Relaxed surfaces of BaCdSe2 (Pnma)

Miller indices refer to the conventional cell with roughly a = 7.7 Å, b = 4.4 Å, c = 14.7 Å. A slab's termination, or an adsorbate's site, needn't be the most stable one. Unless it was free, the lattice is the bulk crystal's, which may come from another functional.

A (101) slab (8 Ba, 8 Cd and 16 Se atoms), relaxed in r2SCAN with the first 14 atoms held:
32
Lattice="4.357 0 0 0 16.57 0 0 0 28.721" pbc="T T F"
Se 1.089 9.307 12.196
Se 1.089 14.213 12.38
Cd 3.268 15.703 12.4
Se 1.089 5.191 12.767
Ba 3.268 11.707 12.953
Se 3.268 1.59 13.279
Cd 3.268 4.36 14.004
Cd 1.089 8.633 14.717
Se 1.089 11.404 15.442
Ba 1.089 1.286 15.768
Se 3.268 7.803 15.954
Cd 1.089 13.861 16.321
Se 3.268 15.351 16.341
Se 3.268 3.687 16.525
Cd 1.089 5.351 8.53
Se 1.089 7.877 8.542
Se 3.268 4.077 9.093
Ba 1.089 14.298 9.243
Se 3.268 11.797 9.472
Cd 1.089 10.259 9.571
Se 3.268 16.51 9.688
Ba 1.089 2.166 10.844
Ba 3.268 7.141 11.007
Ba 1.089 5.852 17.714
Ba 3.268 10.827 17.877
Se 1.089 13.054 19.033
Se 1.089 1.196 19.249
Cd 3.268 2.734 19.15
Ba 3.268 15.266 19.478
Se 1.089 8.916 19.628
Se 3.268 5.117 20.179
Cd 3.268 7.642 20.191
